Relaxed surfaces of HfTa3C4 (Pm-3m)

Miller indices refer to the conventional cell with roughly a = 4.5 Å. A slab's termination, or an adsorbate's site, needn't be the most stable one. Unless it was free, the lattice is the bulk crystal's, which may come from another functional.

A (100) slab with H added as an adsorbate (C16HHf4Ta12), relaxed in RPBE with the first 16 atoms held:
33
Lattice="4.5343 4.5343 0 -4.5343 4.5343 0 0 0 21.8015" pbc="T T F"
C 0 0 6.16
C -2.267 2.267 6.227
C 2.267 2.267 6.227
C 0 4.534 6.16
Ta 0 2.267 6.402
Ta -2.267 4.534 6.402
Ta 2.267 4.534 6.402
Ta 0 6.801 6.402
Hf 0 0 8.517
Ta -2.267 2.267 8.517
C 0 2.267 8.517
Ta 2.267 2.267 8.517
C -2.267 4.534 8.517
Hf 0 4.534 8.517
C 2.267 4.534 8.517
C 0 6.801 8.517
Ta 0.051 2.267 10.728
Ta 2.267 4.484 10.728
Ta -2.267 4.585 10.728
Ta -0.051 6.801 10.728
C 0 0 10.814
C -2.267 2.267 10.79
C 2.267 2.267 10.792
C 0 4.534 10.814
Ta -2.267 2.267 12.845
Hf 0 0 13.016
C -0.018 2.267 13.036
C -2.267 4.517 13.036
Hf 0 4.534 13.016
C 2.267 4.552 13.036
C 0.018 6.801 13.036
Ta 2.267 2.267 13.053
H 2.267 2.267 14.883

A (100) slab with H added as an adsorbate (C16HHf4Ta12), relaxed in RPBE with the first 16 atoms held:
33
Lattice="4.5343 4.5343 0 -4.5343 4.5343 0 0 0 21.8015" pbc="T T F"
C 0 2.267 6.227
C -2.267 4.534 6.227
C 2.267 4.534 6.227
C 0 6.801 6.227
Hf 0 0 6.295
Hf 0 4.534 6.295
Ta -2.267 2.267 6.414
Ta 2.267 2.267 6.414
C 0 0 8.517
C -2.267 2.267 8.517
Ta 0 2.267 8.517
C 2.267 2.267 8.517
Ta -2.267 4.534 8.517
C 0 4.534 8.517
Ta 2.267 4.534 8.517
Ta 0 6.801 8.517
Hf 0 0.02 10.745
Ta -2.216 2.267 10.715
Ta 2.216 2.267 10.715
Hf 0 4.514 10.745
C 0 2.267 10.789
C -2.267 4.534 10.826
C 2.267 4.534 10.826
C 0 6.801 10.808
Ta -2.267 4.534 12.911
Ta 2.267 4.534 12.911
Ta 0 6.801 12.874
Ta 0 2.267 13.095
C 0 4.553 13.102
C -2.256 6.801 13.058
C 2.256 6.801 13.058
C 0 9.05 13.102
H 0 2.267 14.916

A (100) slab with N added as an adsorbate (C16Hf4NTa12), relaxed in RPBE with the first 16 atoms held:
33
Lattice="4.5343 4.5343 0 -4.5343 4.5343 0 0 0 21.8015" pbc="T T F"
C 0 2.267 6.227
C -2.267 4.534 6.227
C 2.267 4.534 6.227
C 0 6.801 6.227
Hf 0 0 6.295
Hf 0 4.534 6.295
Ta -2.267 2.267 6.414
Ta 2.267 2.267 6.414
C 0 0 8.517
C -2.267 2.267 8.517
Ta 0 2.267 8.517
C 2.267 2.267 8.517
Ta -2.267 4.534 8.517
C 0 4.534 8.517
Ta 2.267 4.534 8.517
Ta 0 6.801 8.517
Hf -0.013 0.013 10.735
Ta -2.251 2.251 10.728
Ta 2.251 2.284 10.698
Hf 0.004 4.53 10.724
C 0.008 2.274 10.804
C -2.27 4.538 10.794
C 2.261 4.526 10.804
C -0.004 6.805 10.794
Ta -2.216 4.514 12.874
Ta 0.02 6.75 12.874
C -2.315 2.315 12.963
Ta 0.017 2.307 12.957
Ta 2.227 4.517 12.957
C 0.018 4.516 13.12
C -2.267 6.801 13.112
C -4.446 4.446 13.394
N -0.679 0.679 14.204

A (100) slab with N added as an adsorbate (C16Hf4NTa12), relaxed in RPBE with the first 16 atoms held:
33
Lattice="4.5343 4.5343 0 -4.5343 4.5343 0 0 0 21.8015" pbc="T T F"
C 0 0 6.16
C -2.267 2.267 6.227
C 2.267 2.267 6.227
C 0 4.534 6.16
Ta 0 2.267 6.402
Ta -2.267 4.534 6.402
Ta 2.267 4.534 6.402
Ta 0 6.801 6.402
Hf 0 0 8.517
Ta -2.267 2.267 8.517
C 0 2.267 8.517
Ta 2.267 2.267 8.517
C -2.267 4.534 8.517
Hf 0 4.534 8.517
C 2.267 4.534 8.517
C 0 6.801 8.517
Ta 0.026 2.277 10.718
Ta 2.267 4.527 10.689
Ta -0.027 6.81 10.719
C 2.267 2.279 10.803
C 0.006 4.536 10.816
C 4.528 4.537 10.816
Ta -2.266 4.56 10.817
C 2.268 6.794 10.776
Ta 2.267 6.689 12.82
C -0.031 2.263 13.022
Ta 2.267 2.287 12.952
Hf -4.527 4.536 13.047
C -2.269 4.475 12.956
C 0.034 6.798 13.02
Hf -0.013 4.537 13.051
C 2.265 4.49 13.078
N -2.247 5.048 14.212
